Relaxed surfaces of Nb4GaC2 (Cmcm)

Miller indices refer to the conventional cell with roughly a = 3.3 Å, b = 10.5 Å, c = 11.1 Å. A slab's termination, or an adsorbate's site, needn't be the most stable one. Unless it was free, the lattice is the bulk crystal's, which may come from another functional.

A (130) slab (20 C, 10 Ga and 40 Nb atoms), relaxed in PBEsol:
70
Lattice="7.1846 0 0 0 11.1377 0 0 0 25.8798" pbc="T T F"
Ga 6.815 8.353 7.175
Nb 2.212 8.353 7.744
Nb 4.713 6.758 7.828
Nb 4.713 9.948 7.828
C 2.606 6.221 7.919
C 2.606 10.485 7.919
C 5.49 0.732 8.294
C 5.49 4.837 8.294
Nb 0.426 5.626 8.315
Nb 0.426 11.081 8.315
Ga 1.279 2.784 8.481
Nb 3.411 1.201 8.69
Nb 3.411 4.368 8.69
Nb 5.921 2.784 8.835
Ga 4.574 8.353 9.837
Nb 7.157 8.353 9.885
Nb 2.498 6.745 10.107
Nb 2.498 9.962 10.107
C 0.376 6.24 10.334
C 0.376 10.466 10.334
Nb 5.393 5.574 10.581
Nb 5.393 11.133 10.581
C 3.255 0.717 10.784
C 3.255 4.852 10.784
Nb 1.16 1.244 11.019
Nb 1.16 4.325 11.019
Nb 3.697 2.784 11.153
Ga 6.25 2.784 11.354
Ga 2.36 8.353 12.188
Nb 0.245 6.754 12.411
Nb 4.932 8.353 12.354
Nb 0.245 9.952 12.411
C 5.332 6.255 12.742
C 5.332 10.452 12.742
Nb 3.178 0 12.94
Nb 3.178 5.569 12.94
C 1.024 0.686 13.138
C 1.024 4.883 13.138
Nb 6.11 1.185 13.469
Nb 1.424 2.784 13.526
Nb 6.11 4.384 13.469
Ga 3.995 2.784 13.692
Ga 0.105 8.353 14.526
Nb 2.658 8.353 14.726
Nb 5.195 6.813 14.861
Nb 5.195 9.894 14.861
C 3.1 6.286 15.096
C 3.1 10.42 15.096
Nb 0.962 0.005 15.299
Nb 0.962 5.564 15.299
C 5.979 0.671 15.546
C 5.979 4.897 15.546
Nb 3.858 1.176 15.773
Nb 3.858 4.393 15.773
Ga 1.781 2.784 16.043
Nb 6.383 2.784 15.995
Nb 0.434 8.353 17.045
Nb 2.944 6.77 17.19
Nb 2.944 9.936 17.19
Ga 5.076 8.353 17.399
Nb 5.929 0.057 17.565
Nb 5.929 5.512 17.565
C 0.866 6.3 17.586
C 0.866 10.406 17.586
C 3.75 0.652 17.961
C 3.75 4.916 17.961
Nb 1.642 1.189 18.052
Nb 4.143 2.784 18.136
Nb 1.642 4.38 18.052
Ga 6.724 2.784 18.705

A (001) slab (4 C, 2 Ga and 8 Nb atoms), relaxed in PBEsol with the first 5 atoms held:
14
Lattice="3.2743 0 0 1.6371 5.2437 0 0 0 24.3303" pbc="T T F"
Nb 1.637 0.857 11.371
Ga 1.637 4.117 11.371
Nb 3.274 2.754 12.959
C 1.637 1.424 13.473
Nb 0 0 14.156
Nb 1.637 2.521 7.486
C 3.274 3.855 7.818
Nb 1.637 5.17 8.697
C 1.637 1.408 9.27
Nb 3.274 2.733 9.807
C 3.274 3.806 14.8
Nb 1.637 2.456 15.389
Nb 3.274 4.57 16.705
Ga 3.274 1.337 17.224

A (023) slab (32 C, 16 Ga and 64 Nb atoms), relaxed in PBEsol:
112
Lattice="6.5486 0 0 1.6371 19.2747 0 0 0 26.9001" pbc="T T F"
Nb 1.64 16.079 7.742
Nb 3.274 1.769 7.816
Nb 6.55 1.795 7.846
Nb 3.222 18.736 7.921
Nb 6.605 18.736 7.917
Nb 3.274 5.733 8.363
Nb 6.548 5.726 8.356
C 1.635 7.06 8.534
C 4.914 7.06 8.531
Ga 1.648 3.613 8.683
Ga 4.901 3.611 8.684
C 3.259 16.759 8.771
C 6.567 16.761 8.767
Ga 1.636 13.492 8.858
Ga 4.912 13.435 8.956
C 3.276 0.188 9.079
C 6.548 0.239 9.143
C 1.639 10.029 9.111
C 4.911 10.036 9.112
Nb 3.275 8.485 9.158
Nb 6.548 8.479 9.16
Nb 3.27 11.39 9.449
Nb 6.553 11.388 9.445
Nb 4.915 17.492 9.913
Nb 1.638 17.609 10.079
Nb 3.287 15.069 10.153
Nb 6.536 15.072 10.15
Nb 1.654 1.012 10.478
Nb 4.894 1.013 10.473
Nb 1.637 6.244 10.654
Nb 4.912 6.24 10.65
Nb 6.549 3.774 10.841
Nb 3.274 3.776 10.852
Nb 1.638 9.856 11.338
Nb 4.91 9.858 11.336
C 3.274 11.286 11.591
C 6.548 11.288 11.579
C 3.274 1.816 11.812
C 6.549 1.805 11.799
Ga 3.277 7.831 11.88
Ga 6.546 7.833 11.885
Nb 1.638 12.83 11.913
Nb 4.911 12.825 11.933
C 1.636 4.575 12.04
C 4.913 4.575 12.04
Ga 3.314 17.803 12.095
Ga 6.509 17.799 12.097
C 3.269 14.362 12.201
C 6.553 14.362 12.193
Nb 1.639 15.766 12.543
Nb 4.908 15.74 12.551
Nb 1.632 2.625 12.963
Nb 4.917 2.625 12.959
Nb 6.547 0.134 13.229
Nb 3.276 0.169 13.261
Nb 6.548 5.343 13.445
Nb 3.275 5.34 13.455
Nb 6.547 10.513 13.639
Nb 3.276 10.548 13.671
Nb 1.642 8.058 13.937
Nb 4.906 8.057 13.941
Nb 6.552 14.217 14.349
Nb 3.273 14.191 14.357
C 1.643 15.596 14.699
C 4.907 15.595 14.707
Ga 1.597 12.154 14.805
Ga 4.951 12.158 14.803
C 1.638 6.108 14.86
C 4.91 6.108 14.86
Ga 3.277 2.85 15.016
Ga 6.546 2.851 15.02
Nb 3.274 17.128 14.987
Nb 6.548 17.132 14.967
C 3.274 8.877 15.101
C 6.549 8.867 15.088
C 1.638 18.671 15.309
C 4.912 18.669 15.321
Nb 1.636 0.827 15.562
Nb 4.913 0.825 15.564
Nb 6.549 6.907 16.048
Nb 3.273 6.909 16.059
Nb 1.637 4.439 16.246
Nb 4.911 4.443 16.25
Nb 1.62 9.67 16.422
Nb 4.929 9.669 16.427
Nb 1.625 14.889 16.747
Nb 4.924 14.885 16.75
Nb 3.273 12.348 16.821
Nb 6.545 12.465 16.987
Nb 1.641 18.567 17.451
Nb 4.907 18.569 17.455
Nb 3.275 2.203 17.74
Nb 6.548 2.197 17.742
C 4.912 0.647 17.789
C 1.636 0.654 17.789
C 3.274 10.444 17.757
C 6.547 10.494 17.821
Ga 6.548 16.522 17.945
Ga 3.275 16.465 18.042
C 1.653 13.198 18.129
C 4.893 13.197 18.133
Ga 1.626 7.069 18.217
Ga 4.922 7.072 18.216
C 1.639 3.623 18.366
C 4.909 3.622 18.369
Nb 6.548 4.95 18.537
Nb 3.275 4.957 18.544
Nb 1.69 11.221 18.979
Nb 4.855 11.221 18.983
Nb 3.272 8.888 19.054
Nb 6.549 8.914 19.084
Nb 3.272 13.878 19.158

A (131) slab (20 C, 10 Ga and 40 Nb atoms), relaxed in PBEsol with the first 27 atoms held:
70
Lattice="7.1846 0 0 2.2383 11.3912 0 0 0 26.2858" pbc="T T F"
Nb 2.708 9.887 11.139
C 7.734 10.508 11.499
Nb 5.644 10.951 11.886
Nb 4.718 5.218 12.063
Ga 6.832 6.825 12.139
C 2.628 4.655 12.234
Nb 5.91 1.091 12.319
Nb 7.654 3.941 12.308
Nb 2.214 6.791 12.296
C 5.496 3.227 12.381
Ga 1.292 1.057 12.477
Nb 3.406 2.664 12.552
Nb 4.718 8.322 12.729
C 2.628 8.765 13.116
Nb 7.654 9.386 13.476
C 5.496 10.007 13.836
Nb 3.406 10.45 14.223
Nb 2.48 4.716 14.4
Ga 4.593 6.324 14.475
Nb 5.416 3.44 14.644
C 7.574 4.154 14.571
Nb 7.161 6.29 14.633
Nb 3.671 0.589 14.656
C 3.258 2.725 14.718
Ga 6.238 0.555 14.813
Nb 1.167 2.163 14.889
Nb 2.48 7.821 15.066
Ga 4.099 7.937 7.24
C 7.102 5.683 7.54
Nb 1.994 6.271 7.532
Ga 5.878 2.21 7.61
C 2.853 4.37 7.588
Nb 3.33 2.411 7.768
Nb 4.959 5.042 7.823
Nb 6.641 7.783 7.789
Nb 0.778 3.76 7.949
Nb 1.954 9.293 8.168
C 7.041 9.796 8.398
Nb 4.884 10.306 8.942
C 2.762 10.991 9.071
Nb 5.63 0.059 9.506
Nb 7.009 5.697 9.793
Nb 0.942 1.536 9.875
C 4.887 5.168 9.931
Nb 4.47 7.305 9.906
Ga 1.895 7.352 9.853
Nb 2.712 4.476 10.005
Ga 3.508 1.517 10.121
C 7.741 3.696 10.071
Nb 5.628 3.148 10.196
Nb 6.971 8.819 10.439
C 4.858 9.264 10.784
C 7.591 8.278 15.441
Nb 5.433 8.869 15.765
C 3.257 9.558 16.164
Nb 8.287 9.991 16.605
Nb 7.45 4.232 16.719
Nb 3.257 2.947 16.82
Nb 4.931 5.775 16.916
Nb 1.488 0.142 16.955
C 5.379 3.676 17.007
Nb 6.199 1.741 17.097
C 1.11 2.265 17.121
Ga 2.401 5.698 17.255
Nb 7.423 7.215 17.301
Ga 4.006 0.354 17.425
C 5.359 7.686 17.829
Nb 3.221 8.346 17.856
C 8.189 8.848 18.382
Nb 6.208 9.416 18.589
